Relaxed surfaces of ZrS (P4/nmm)

Miller indices refer to the conventional cell with roughly a = 3.6 Å, c = 5.6 Å. A slab's termination, or an adsorbate's site, needn't be the most stable one. Unless it was free, the lattice is the bulk crystal's, which may come from another functional.

A (001) slab with S2 beyond the crystal's formula (S12Zr10), relaxed in r2SCAN:
22
Lattice="3.6019 0 0 0 7.2037 0 0 0 29.3961" pbc="T T F"
S 2.701 2.686 7.699
S 2.701 6.315 7.691
Zr 0.9 0.898 8.157
Zr 2.701 2.613 10.167
Zr 2.701 6.378 10.158
S 0.9 4.498 10.7
S 0.9 0.89 10.775
S 2.701 2.697 13.081
S 2.701 6.307 13.115
Zr 0.9 4.5 13.618
Zr 0.9 0.901 13.679
Zr 2.701 2.701 15.717
Zr 2.701 6.306 15.779
S 0.9 0.905 16.315
S 0.9 4.499 16.281
S 2.701 2.712 18.621
S 2.701 6.307 18.696
Zr 0.9 0.989 19.229
Zr 0.9 4.428 19.238
Zr 2.701 2.704 21.239
S 0.9 0.916 21.697
S 0.9 4.49 21.705
